Relaxed structures from a DFT study of vanadium (V, which isn't a vacancy) on Al's site in CuAl2 (I4/mcm)

They can include metastable forms and reference structures, such as a clean host or a free molecule. Learned potentials proposed many of the starting structures, and made any amorphous part.

A periodic cell (Al63Cu32V, net moment 1 μB), relaxed in PBEsol:
96
Lattice="11.999 0 0 0 11.999 0 0 0 9.6361" pbc="T T T"
Cu 3.028 2.983 1.198
Cu 8.98 2.995 1.21
Cu 5.998 5.994 1.2
Cu 11.982 6.029 1.198
Cu 2.994 8.998 1.2
Cu 8.991 9.005 1.2
Cu 6.004 11.991 1.2
Cu 11.994 11.98 1.21
Al 2.002 5.002 2.301
Al 9.922 0.923 2.416
Al 3.974 0.965 2.411
Al 0.978 2.085 2.362
Al 6.955 2.051 2.422
Al 5.053 3.952 2.408
Al 11.084 3.978 2.363
Al 8.047 5.042 2.403
Al 3.916 6.916 2.4
Al 9.963 6.975 2.411
Al 0.953 8.054 2.407
Al 6.943 8.051 2.4
Al 5.051 9.944 2.4
Al 11.049 9.955 2.422
Al 2.042 11.047 2.403
Al 8.038 11.038 2.402
Cu 0.012 0.049 3.606
Cu 5.998 0.001 3.609
Cu 3.023 3.01 3.61
Cu 9.049 3.012 3.606
Cu 0.009 6.024 3.61
Cu 6.001 5.998 3.611
Cu 2.999 9.001 3.611
Cu 9 8.998 3.609
Al 2.068 0.978 4.814
Al 8.056 0.965 4.815
Al 5.075 2.06 4.815
Al 11.085 2.086 4.815
Al 1.03 4.031 4.815
Al 6.982 3.953 4.815
Al 3.947 5.058 4.815
Al 9.977 5.069 4.815
Al 2.058 6.947 4.815
Al 8.057 6.944 4.815
Al 5.03 8.03 4.815
Al 11.059 8.076 4.815
Al 0.953 9.982 4.815
Al 6.951 9.951 4.815
Al 3.944 11.058 4.815
Al 9.964 11.056 4.815
Cu 0.012 0.049 6.024
Cu 5.998 0.001 6.02
Cu 3.023 3.01 6.019
Cu 9.049 3.012 6.024
Cu 0.009 6.024 6.019
Cu 6.001 5.998 6.018
Cu 2.999 9.001 6.018
Cu 9 8.998 6.02
Al 9.922 0.923 7.213
Al 3.974 0.965 7.218
Al 6.955 2.051 7.207
Al 5.053 3.953 7.222
Al 8.047 5.042 7.226
Al 3.916 6.916 7.229
Al 9.963 6.975 7.218
Al 0.952 8.053 7.222
Al 6.943 8.051 7.229
Al 5.051 9.944 7.229
Al 11.05 9.955 7.207
Al 2.042 11.047 7.226
Al 8.038 11.038 7.227
Al 0.978 2.085 7.267
Al 11.084 3.978 7.267
Al 2.002 5.002 7.328
Cu 3.028 2.983 8.432
Cu 8.98 2.995 8.419
Cu 5.998 5.994 8.429
Cu 11.982 6.029 8.432
Cu 2.994 8.998 8.429
Cu 8.991 9.005 8.429
Cu 6.004 11.991 8.429
Cu 11.994 11.98 8.419
Al 2.026 0.984 9.633
Al 8.045 0.955 9.633
Al 5.069 2.046 9.633
Al 10.96 1.961 9.633
V 0.775 3.776 9.633
Al 6.956 3.953 9.633
Al 3.926 5.028 9.633
Al 9.984 5.026 9.633
Al 2.029 6.927 9.633
Al 8.055 6.946 9.633
Al 5.04 8.04 9.633
Al 11.045 8.07 9.633
Al 6.937 9.937 9.633
Al 0.953 9.956 9.633
Al 9.954 11.045 9.633
Al 3.946 11.056 9.633

A periodic cell (Al63Cu32V, net moment 1 μB), relaxed in PBEsol:
96
Lattice="11.999 0 0 0 11.999 0 0 0 9.6361" pbc="T T T"
Al 2.013 0.992 0
Al 8.041 0.95 0
Al 5.067 2.028 0
Al 10.987 1.988 0
V 0.814 3.814 0
Al 6.955 3.948 0
Al 3.914 5.012 0
Al 9.991 5.013 0
Al 2.012 6.914 0
Al 8.054 6.937 0
Al 5.035 8.034 0
Al 11.028 8.067 0
Al 6.943 9.942 0
Al 0.948 9.955 0
Al 9.949 11.041 0
Al 3.937 11.054 0
Cu 3.033 2.973 1.204
Cu 8.982 2.991 1.212
Cu 5.99 5.987 1.202
Cu 11.972 6.033 1.204
Cu 2.987 8.99 1.202
Cu 8.982 9.001 1.205
Cu 6.001 11.982 1.205
Cu 11.99 11.981 1.212
Al 1.991 4.99 2.316
Al 9.934 0.935 2.413
Al 3.973 0.956 2.414
Al 6.959 2.04 2.422
Al 0.976 2.088 2.37
Al 5.054 3.947 2.414
Al 11.087 3.976 2.37
Al 8.046 5.043 2.405
Al 3.916 6.915 2.414
Al 9.955 6.973 2.414
Al 6.945 8.038 2.409
Al 0.948 8.054 2.414
Al 5.038 9.945 2.409
Al 11.039 9.959 2.422
Al 2.043 11.046 2.405
Al 8.039 11.039 2.41
Cu 0.013 0.046 3.609
Cu 3.025 3.005 3.615
Cu 9.045 3.013 3.609
Cu 0.005 6.025 3.615
Cu 5.999 5.997 3.614
Cu 2.997 8.999 3.614
Cu 8.996 8.999 3.614
Cu 6 11.995 3.614
Al 2.062 0.979 4.818
Al 8.054 0.966 4.818
Al 5.073 2.051 4.818
Al 11.089 2.09 4.818
Al 1.025 4.025 4.818
Al 6.987 3.96 4.818
Al 3.951 5.05 4.818
Al 9.978 5.062 4.818
Al 8.05 6.947 4.818
Al 2.05 6.951 4.818
Al 5.036 8.036 4.818
Al 11.05 8.073 4.818
Al 0.961 9.987 4.818
Al 6.95 9.95 4.818
Al 3.947 11.05 4.818
Al 9.965 11.053 4.818
Cu 0.013 0.046 6.027
Cu 3.025 3.005 6.021
Cu 9.045 3.013 6.027
Cu 0.005 6.025 6.021
Cu 5.999 5.997 6.022
Cu 2.997 8.999 6.022
Cu 8.996 8.999 6.022
Cu 6 11.995 6.022
Al 9.934 0.935 7.223
Al 3.973 0.956 7.222
Al 6.959 2.04 7.214
Al 5.054 3.947 7.223
Al 8.046 5.043 7.231
Al 3.916 6.915 7.222
Al 9.955 6.973 7.222
Al 6.945 8.038 7.227
Al 0.948 8.054 7.223
Al 5.038 9.945 7.227
Al 11.039 9.959 7.214
Al 2.043 11.046 7.231
Al 8.039 11.039 7.227
Al 0.976 2.088 7.266
Al 11.087 3.976 7.266
Al 1.991 4.99 7.32
Cu 3.033 2.973 8.432
Cu 8.982 2.991 8.424
Cu 5.99 5.987 8.434
Cu 11.972 6.033 8.432
Cu 2.987 8.99 8.434
Cu 8.982 9.001 8.431
Cu 6.001 11.982 8.431
Cu 11.99 11.981 8.424

A periodic cell (Al63Cu32V, net moment 2.4 μB), relaxed in r2SCAN:
96
Lattice="12.0016 0 0 0 12.0016 0 0 0 9.6007" pbc="T T T"
Al 2.033 0.983 0
Al 8.042 0.955 0
Al 10.915 1.914 0
Al 5.072 2.033 0
V 0.775 3.775 0
Al 6.961 3.957 0
Al 3.932 5.018 0
Al 9.985 5.033 0
Al 2.018 6.932 0
Al 8.049 6.951 0
Al 5.034 8.035 0
Al 11.034 8.072 0
Al 6.945 9.945 0
Al 0.957 9.961 0
Al 3.951 11.049 0
Al 9.956 11.042 0
Cu 3.042 2.975 1.202
Cu 8.988 2.998 1.209
Cu 5.996 5.994 1.199
Cu 11.976 6.042 1.202
Cu 2.994 8.996 1.199
Cu 8.989 9.009 1.2
Cu 6.008 11.989 1.2
Cu 11.999 11.988 1.209
Al 2.002 5.003 2.321
Al 9.927 0.926 2.426
Al 3.977 0.957 2.404
Al 6.964 2.04 2.412
Al 0.981 2.08 2.382
Al 5.057 3.953 2.403
Al 11.081 3.981 2.382
Al 8.049 5.046 2.396
Al 3.928 6.928 2.403
Al 9.959 6.978 2.404
Al 6.951 8.043 2.401
Al 0.953 8.058 2.403
Al 5.042 9.951 2.401
Al 11.042 9.965 2.412
Al 2.045 11.049 2.396
Al 8.035 11.036 2.406
Cu 0.013 0.041 3.597
Cu 3.028 3.008 3.603
Cu 9.042 3.013 3.597
Cu 0.007 6.029 3.603
Cu 6.003 6 3.602
Cu 3 9.003 3.602
Cu 8.999 9 3.601
Cu 6 11.999 3.601
Al 2.063 0.978 4.8
Al 8.051 0.966 4.8
Al 5.073 2.052 4.8
Al 11.092 2.091 4.8
Al 1.022 4.022 4.8
Al 6.987 3.962 4.8
Al 3.957 5.051 4.8
Al 9.979 5.063 4.8
Al 2.051 6.957 4.8
Al 8.052 6.952 4.8
Al 5.042 8.042 4.8
Al 11.053 8.073 4.8
Al 0.961 9.987 4.8
Al 6.956 9.956 4.8
Al 3.952 11.053 4.8
Al 9.967 11.051 4.8
Cu 0.013 0.041 6.003
Cu 3.028 3.008 5.998
Cu 9.042 3.013 6.003
Cu 0.007 6.029 5.998
Cu 6.003 6 5.999
Cu 3 9.003 5.999
Cu 8.999 9 5.999
Cu 6 11.999 5.999
Al 9.927 0.926 7.174
Al 3.977 0.957 7.197
Al 6.964 2.04 7.189
Al 0.981 2.08 7.219
Al 5.057 3.953 7.197
Al 11.081 3.981 7.219
Al 8.049 5.046 7.204
Al 3.928 6.928 7.197
Al 9.959 6.978 7.197
Al 6.951 8.043 7.2
Al 0.953 8.058 7.197
Al 5.042 9.951 7.2
Al 11.042 9.965 7.189
Al 2.045 11.049 7.204
Al 8.035 11.036 7.195
Al 2.002 5.003 7.28
Cu 3.042 2.975 8.399
Cu 8.988 2.998 8.392
Cu 5.996 5.994 8.401
Cu 11.976 6.042 8.399
Cu 2.994 8.996 8.401
Cu 8.989 9.009 8.4
Cu 6.008 11.989 8.4
Cu 11.999 11.988 8.392

A periodic cell (Al63Cu32V, net moment 1.9 μB), relaxed in RPBE:
96
Lattice="12.2137 0 0 0 12.2137 0 0 0 9.8259" pbc="T T T"
Al 2.063 1.003 0
Al 8.189 0.962 0
Al 11.125 1.965 0
Al 5.166 2.075 0
V 0.788 3.842 0
Al 7.074 4.02 0
Al 3.991 5.114 0
Al 10.163 5.117 0
Al 2.06 7.045 0
Al 8.208 7.058 0
Al 5.132 8.186 0
Al 11.236 8.22 0
Al 0.966 10.128 0
Al 7.064 10.117 0
Al 10.122 11.242 0
Al 4.004 11.261 0
Cu 3.092 3.029 1.229
Cu 9.14 3.049 1.238
Cu 6.102 6.1 1.227
Cu 12.19 6.146 1.229
Cu 3.046 9.156 1.227
Cu 9.147 9.164 1.229
Cu 6.111 12.201 1.229
Cu 12.209 12.193 1.238
Al 0.991 2.124 2.426
Al 11.284 4.044 2.426
Al 2.039 5.093 2.366
Al 10.1 0.939 2.475
Al 4.04 0.97 2.462
Al 7.078 2.083 2.472
Al 5.152 4.017 2.461
Al 8.198 5.142 2.453
Al 3.984 7.038 2.46
Al 10.13 7.094 2.462
Al 0.963 8.205 2.461
Al 7.067 8.19 2.456
Al 5.137 10.12 2.456
Al 11.244 10.132 2.472
Al 8.186 11.239 2.459
Al 2.089 11.251 2.453
Cu 0.014 0.047 3.681
Cu 3.08 3.061 3.687
Cu 9.207 3.067 3.681
Cu 0.008 6.134 3.687
Cu 6.107 6.107 3.686
Cu 3.053 9.161 3.686
Cu 9.158 9.16 3.685
Cu 6.107 12.211 3.685
Al 2.106 0.991 4.913
Al 8.202 0.978 4.913
Al 5.171 2.096 4.913
Al 11.298 2.137 4.913
Al 7.107 4.028 4.913
Al 1.039 4.092 4.913
Al 4.018 5.148 4.913
Al 10.151 5.159 4.913
Al 2.095 7.072 4.913
Al 8.201 7.069 4.913
Al 5.137 8.191 4.913
Al 11.256 8.224 4.913
Al 7.074 10.128 4.913
Al 0.974 10.161 4.913
Al 4.015 11.255 4.913
Al 10.138 11.255 4.913
Cu 0.014 0.047 6.145
Cu 3.08 3.061 6.139
Cu 9.207 3.067 6.145
Cu 0.008 6.134 6.139
Cu 6.107 6.107 6.14
Cu 3.053 9.161 6.14
Cu 9.158 9.16 6.141
Cu 6.107 12.211 6.141
Al 10.1 0.939 7.351
Al 4.04 0.97 7.364
Al 0.991 2.124 7.4
Al 7.078 2.083 7.354
Al 5.152 4.017 7.365
Al 11.284 4.044 7.4
Al 8.198 5.142 7.373
Al 3.984 7.038 7.366
Al 10.13 7.094 7.364
Al 0.963 8.205 7.365
Al 7.067 8.19 7.37
Al 5.137 10.12 7.37
Al 11.244 10.132 7.354
Al 8.186 11.239 7.367
Al 2.089 11.251 7.373
Al 2.039 5.093 7.46
Cu 3.092 3.029 8.597
Cu 9.14 3.049 8.588
Cu 6.102 6.1 8.599
Cu 12.19 6.146 8.597
Cu 3.046 9.156 8.599
Cu 9.147 9.164 8.597
Cu 6.111 12.201 8.597
Cu 12.209 12.193 8.588
